Relaxed structures from a DFT study of CH3CHCH2 adsorbed on Si-terminated PtSi(011) (axes b < a < c)

They can include metastable forms and reference structures, such as a clean host or a free molecule. Learned potentials proposed many of the starting structures, and made any amorphous part.

A slab (C3H6Pt48Si48), relaxed in rev-vdW-DF2 with the first 48 atoms held:
105
Lattice="13.2958 0 0 -5.9615 11.8844 0 0 0 25" pbc="T T F"
Si 6.135 1.099 6
Si 12.101 1.52 6
Si 1.321 4.07 6
Si 7.286 4.491 6
Si -3.494 7.041 6
Si 2.472 7.462 6
Si 4.988 10.012 6
Si -2.342 10.433 6
Pt 3.877 0.831 6.859
Pt 8.06 2.352 6.859
Pt -0.938 3.802 6.859
Pt 3.245 5.323 6.859
Pt 7.544 6.773 6.859
Pt -1.569 8.294 6.859
Pt 2.729 9.744 6.859
Pt 6.912 11.265 6.859
Pt 10.164 0.376 7.21
Pt 1.167 1.826 7.21
Pt 5.35 3.347 7.21
Pt 9.648 4.797 7.21
Pt 0.535 6.318 7.21
Pt 4.834 7.768 7.21
Pt -4.279 9.289 7.21
Pt 0.019 10.739 7.21
Si 7.906 0.108 8.069
Si 10.422 2.658 8.069
Si 3.091 3.079 8.069
Si 5.607 5.629 8.069
Si -1.723 6.051 8.069
Si 0.793 8.601 8.069
Si 6.758 9.022 8.069
Si -4.021 11.572 8.069
Si 4.608 0.151 9.099
Si 7.124 2.701 9.099
Si -0.206 3.122 9.099
Si 2.31 5.672 9.099
Si 8.275 6.093 9.099
Si -2.505 8.643 9.099
Si 3.461 9.065 9.099
Si 5.977 11.615 9.099
Pt 0.567 0.984 9.958
Pt 4.866 2.433 9.958
Pt 9.049 3.955 9.958
Pt 0.051 5.405 9.958
Pt 4.234 6.926 9.958
Pt 8.533 8.376 9.958
Pt -0.58 9.897 9.958
Pt 3.719 11.347 9.958
Pt 1.583 7.92 10.225
Pt 6.942 0.464 10.295
Pt 11.175 1.977 10.277
Pt 2.132 3.437 10.261
Pt 6.362 4.941 10.265
Pt -2.691 6.396 10.261
Pt 5.801 9.383 10.264
Pt -3.275 10.887 10.259
Si -0.687 7.602 10.982
Si 2.845 1.298 11.128
Si 8.942 1.637 11.132
Si 4.132 4.599 11.114
Si 6.503 7.241 11.124
Si 1.694 10.216 11.14
Si 7.784 10.562 11.111
Si -1.977 4.265 11.165
Si -0.448 1.254 12.303
Si 5.55 1.589 12.31
Si 8.058 4.17 12.307
Si 0.717 4.58 12.309
Si 3.248 7.161 12.27
Si 9.137 7.556 12.264
Si -1.594 10.129 12.291
Si 4.367 10.572 12.296
Pt 0.9 6.913 12.848
Pt 5.729 3.925 13.031
Pt -1.856 7.82 12.996
Pt 5.194 8.375 13.049
Pt -3.934 9.885 13.015
Pt 10.548 1.004 13.064
Pt 1.543 2.416 13.07
Pt 10.016 5.366 13.127
Pt 3.575 0.413 13.211
Pt 7.825 1.851 13.219
Pt 3.029 4.857 13.191
Pt 7.226 6.353 13.208
Pt 2.419 9.341 13.222
Pt 6.668 10.819 13.19
Pt 0.351 11.244 13.188
Pt -1.218 3.465 13.304
Si 0.13 8.844 14.136
Si 1.284 0.142 14.156
Si 3.834 2.707 14.162
Si 9.76 3.128 14.18
Si -0.968 5.875 14.156
Si 4.954 6.097 14.164
Si 7.461 8.661 14.157
Si 2.68 11.605 14.186
C -0.444 6.577 15.881
C -0.286 8.138 15.907
H 0.521 6.109 16.139
H -1.263 8.577 16.172
H -1.174 6.271 16.651
H 1.766 8.196 16.653
C 0.769 8.573 16.932
H 0.832 9.67 17.001
H 0.527 8.183 17.933

A slab (C3H6Pt48Si48), relaxed in rev-vdW-DF2 with the first 48 atoms held:
105
Lattice="13.2958 0 0 -5.9615 11.8844 0 0 0 25" pbc="T T F"
Si 6.135 1.099 6
Si 12.101 1.52 6
Si 1.321 4.07 6
Si 7.286 4.491 6
Si -3.494 7.041 6
Si 2.472 7.462 6
Si 4.988 10.012 6
Si -2.342 10.433 6
Pt 3.877 0.831 6.859
Pt 8.06 2.352 6.859
Pt -0.938 3.802 6.859
Pt 3.245 5.323 6.859
Pt 7.544 6.773 6.859
Pt -1.569 8.294 6.859
Pt 2.729 9.744 6.859
Pt 6.912 11.265 6.859
Pt 10.164 0.376 7.21
Pt 1.167 1.826 7.21
Pt 5.35 3.347 7.21
Pt 9.648 4.797 7.21
Pt 0.535 6.318 7.21
Pt 4.834 7.768 7.21
Pt -4.279 9.289 7.21
Pt 0.019 10.739 7.21
Si 7.906 0.108 8.069
Si 10.422 2.658 8.069
Si 3.091 3.079 8.069
Si 5.607 5.629 8.069
Si -1.723 6.051 8.069
Si 0.793 8.601 8.069
Si 6.758 9.022 8.069
Si -4.021 11.572 8.069
Si 4.608 0.151 9.099
Si 7.124 2.701 9.099
Si -0.206 3.122 9.099
Si 2.31 5.672 9.099
Si 8.275 6.093 9.099
Si -2.505 8.643 9.099
Si 3.461 9.065 9.099
Si 5.977 11.615 9.099
Pt 0.567 0.984 9.958
Pt 4.866 2.433 9.958
Pt 9.049 3.955 9.958
Pt 0.051 5.405 9.958
Pt 4.234 6.926 9.958
Pt 8.533 8.376 9.958
Pt -0.58 9.897 9.958
Pt 3.719 11.347 9.958
Pt 6.398 4.949 10.226
Pt 6.946 0.467 10.261
Pt 11.177 1.97 10.266
Pt 2.124 3.425 10.262
Pt -2.68 6.412 10.264
Pt 1.539 7.916 10.259
Pt 5.795 9.377 10.295
Pt -3.268 10.89 10.277
Si 4.127 4.632 10.982
Si 8.946 1.628 11.115
Si -1.98 4.27 11.124
Si 6.508 7.245 11.14
Si -0.698 7.591 11.112
Si 1.697 10.212 11.128
Si 7.795 10.55 11.132
Si 2.836 1.294 11.165
Si -0.425 1.2 12.306
Si 5.531 1.609 12.309
Si 8.061 4.191 12.27
Si 0.654 4.586 12.264
Si 3.22 7.158 12.291
Si 9.18 7.601 12.297
Si -1.597 10.168 12.303
Si 4.403 10.503 12.31
Pt 5.713 3.943 12.849
Pt 10.542 0.955 13.033
Pt 2.957 4.848 12.995
Pt 10.007 5.404 13.049
Pt 0.879 6.914 13.015
Pt 1.533 2.395 13.125
Pt -3.896 9.917 13.066
Pt 0.395 11.33 13.069
Pt 7.842 1.887 13.191
Pt -1.256 3.383 13.209
Pt 7.232 6.37 13.223
Pt -1.814 7.848 13.191
Pt 5.165 8.276 13.186
Pt 2.427 9.327 13.212
Pt 6.678 10.767 13.22
Pt 3.596 0.494 13.305
Si 4.943 5.876 14.135
Si 1.279 0.158 14.179
Si 3.843 2.905 14.158
Si 9.767 3.127 14.165
Si -1.023 5.69 14.157
Si 7.492 8.634 14.185
Si 0.136 9.055 14.156
Si 2.685 11.621 14.161
C 4.371 3.611 15.88
C 4.519 5.174 15.905
H 5.34 3.149 16.133
H 3.536 5.606 16.16
H 3.647 3.302 16.654
H 6.564 5.249 16.665
C 5.563 5.619 16.937
H 5.616 6.716 17.005
H 5.317 5.228 17.938

A slab (C3H6Pt48Si48), relaxed in rev-vdW-DF2 with the first 48 atoms held:
105
Lattice="13.2958 0 0 -5.9615 11.8844 0 0 0 25" pbc="T T F"
Si 6.135 1.099 6
Si 12.101 1.52 6
Si 1.321 4.07 6
Si 7.286 4.491 6
Si -3.494 7.041 6
Si 2.472 7.462 6
Si 4.988 10.012 6
Si -2.342 10.433 6
Pt 3.877 0.831 6.859
Pt 8.06 2.352 6.859
Pt -0.938 3.802 6.859
Pt 3.245 5.323 6.859
Pt 7.544 6.773 6.859
Pt -1.569 8.294 6.859
Pt 2.729 9.744 6.859
Pt 6.912 11.265 6.859
Pt 10.164 0.376 7.21
Pt 1.167 1.826 7.21
Pt 5.35 3.347 7.21
Pt 9.648 4.797 7.21
Pt 0.535 6.318 7.21
Pt 4.834 7.768 7.21
Pt -4.279 9.289 7.21
Pt 0.019 10.739 7.21
Si 7.906 0.108 8.069
Si 10.422 2.658 8.069
Si 3.091 3.079 8.069
Si 5.607 5.629 8.069
Si -1.723 6.051 8.069
Si 0.793 8.601 8.069
Si 6.758 9.022 8.069
Si -4.021 11.572 8.069
Si 4.608 0.151 9.099
Si 7.124 2.701 9.099
Si -0.206 3.122 9.099
Si 2.31 5.672 9.099
Si 8.275 6.093 9.099
Si -2.505 8.643 9.099
Si 3.461 9.065 9.099
Si 5.977 11.615 9.099
Pt 0.567 0.984 9.958
Pt 4.866 2.433 9.958
Pt 9.049 3.955 9.958
Pt 0.051 5.405 9.958
Pt 4.234 6.926 9.958
Pt 8.533 8.376 9.958
Pt -0.58 9.897 9.958
Pt 3.719 11.347 9.958
Pt 5.795 9.423 10.226
Pt 6.952 0.474 10.265
Pt 11.173 1.964 10.264
Pt 2.144 3.447 10.278
Pt 6.35 4.92 10.262
Pt -2.669 6.411 10.259
Pt 1.543 7.903 10.26
Pt -3.272 10.87 10.295
Si 6.529 7.253 10.981
Si 2.843 1.299 11.131
Si 8.944 1.631 11.124
Si -1.956 4.264 11.111
Si -0.688 7.582 11.128
Si 1.685 10.211 11.114
Si 7.799 10.551 11.141
Si 4.125 4.602 11.166
Si -0.416 1.214 12.296
Si 5.502 1.644 12.306
Si 8.046 4.125 12.263
Si 0.749 4.617 12.304
Si 3.199 7.15 12.311
Si 9.193 7.572 12.291
Si -1.643 10.128 12.31
Si 4.372 10.569 12.27
Pt 5.203 8.358 12.852
Pt 10.546 0.969 13.047
Pt 10.028 5.371 13.01
Pt 7.248 6.3 12.99
Pt 0.366 11.336 13.031
Pt 1.557 2.448 13.064
Pt 5.694 3.929 13.127
Pt 0.895 6.919 13.069
Pt 3.534 0.395 13.218
Pt 7.827 1.88 13.208
Pt -1.226 3.381 13.191
Pt -1.807 7.835 13.212
Pt 2.41 9.341 13.191
Pt -3.977 9.808 13.191
Pt 6.692 10.805 13.222
Pt 3.071 4.92 13.306
Si 7.268 8.536 14.147
Si 1.264 0.169 14.185
Si 3.809 2.697 14.18
Si 9.786 3.123 14.157
Si -1.023 5.667 14.156
Si 5.116 6.223 14.159
Si 0.127 9.096 14.162
Si 2.655 11.618 14.162
H 8.198 6.126 15.944
C 5.51 6.992 15.894
C 6.835 7.834 15.92
H 4.649 7.621 16.169
C 8.006 7.046 16.519
H 8.936 7.634 16.518
H 6.65 8.734 16.534
H 5.581 6.184 16.642
H 7.786 6.757 17.559

A slab (C3H6Pt48Si48), relaxed in rev-vdW-DF2 with the first 48 atoms held:
105
Lattice="13.2958 0 0 -5.9615 11.8844 0 0 0 25" pbc="T T F"
Si 6.135 1.099 6
Si 12.101 1.52 6
Si 1.321 4.07 6
Si 7.286 4.491 6
Si -3.494 7.041 6
Si 2.472 7.462 6
Si 4.988 10.012 6
Si -2.342 10.433 6
Pt 3.877 0.831 6.859
Pt 8.06 2.352 6.859
Pt -0.938 3.802 6.859
Pt 3.245 5.323 6.859
Pt 7.544 6.773 6.859
Pt -1.569 8.294 6.859
Pt 2.729 9.744 6.859
Pt 6.912 11.265 6.859
Pt 10.164 0.376 7.21
Pt 1.167 1.826 7.21
Pt 5.35 3.347 7.21
Pt 9.648 4.797 7.21
Pt 0.535 6.318 7.21
Pt 4.834 7.768 7.21
Pt -4.279 9.289 7.21
Pt 0.019 10.739 7.21
Si 7.906 0.108 8.069
Si 10.422 2.658 8.069
Si 3.091 3.079 8.069
Si 5.607 5.629 8.069
Si -1.723 6.051 8.069
Si 0.793 8.601 8.069
Si 6.758 9.022 8.069
Si -4.021 11.572 8.069
Si 4.608 0.151 9.099
Si 7.124 2.701 9.099
Si -0.206 3.122 9.099
Si 2.31 5.672 9.099
Si 8.275 6.093 9.099
Si -2.505 8.643 9.099
Si 3.461 9.065 9.099
Si 5.977 11.615 9.099
Pt 0.567 0.984 9.958
Pt 4.866 2.433 9.958
Pt 9.049 3.955 9.958
Pt 0.051 5.405 9.958
Pt 4.234 6.926 9.958
Pt 8.533 8.376 9.958
Pt -0.58 9.897 9.958
Pt 3.719 11.347 9.958
Pt -3.231 10.89 10.228
Pt 6.948 0.47 10.264
Pt 11.168 1.974 10.259
Pt 2.128 3.434 10.295
Pt 6.361 4.948 10.278
Pt -2.683 6.408 10.261
Pt 1.548 7.912 10.265
Pt 5.791 9.367 10.259
Si 7.794 10.574 10.98
Si 2.841 1.303 11.142
Si 8.931 1.649 11.112
Si -1.969 4.269 11.128
Si 4.128 4.609 11.132
Si -0.682 7.571 11.112
Si 1.688 10.212 11.124
Si 6.504 7.237 11.165
Si -0.446 1.216 12.291
Si 5.513 1.659 12.296
Si 8.033 4.225 12.303
Si 0.735 4.56 12.31
Si 3.243 7.141 12.306
Si 9.198 7.551 12.308
Si -1.569 10.133 12.269
Si 4.321 10.529 12.264
Pt -3.917 9.885 12.853
Pt 10.508 0.973 13.015
Pt 0.913 6.897 13.032
Pt 6.624 10.792 12.991
Pt 0.378 11.346 13.048
Pt 5.732 3.975 13.064
Pt 10.024 5.388 13.071
Pt 5.202 8.338 13.123
Pt 3.566 0.429 13.226
Pt 7.814 1.905 13.191
Pt 1.497 2.33 13.192
Pt -1.241 3.385 13.211
Pt 3.01 4.822 13.219
Pt -1.787 7.828 13.187
Pt 2.412 9.324 13.207
Pt 7.264 6.436 13.304
Si -4.68 11.815 14.144
Si 3.828 2.694 14.188
Si 9.764 3.113 14.156
Si -0.982 5.679 14.162
Si 4.946 6.101 14.179
Si 7.513 8.849 14.157
Si 0.141 9.068 14.162
Si 2.645 11.632 14.157
H -3.186 9.111 15.913
C 7.971 9.548 15.922
C -5.173 11.111 15.884
H 7.179 11.598 16.174
H 9.113 7.771 16.515
C -4.081 8.868 16.505
H 7.096 9.312 16.555
H -4.407 11.416 16.619
H -3.907 9.203 17.54
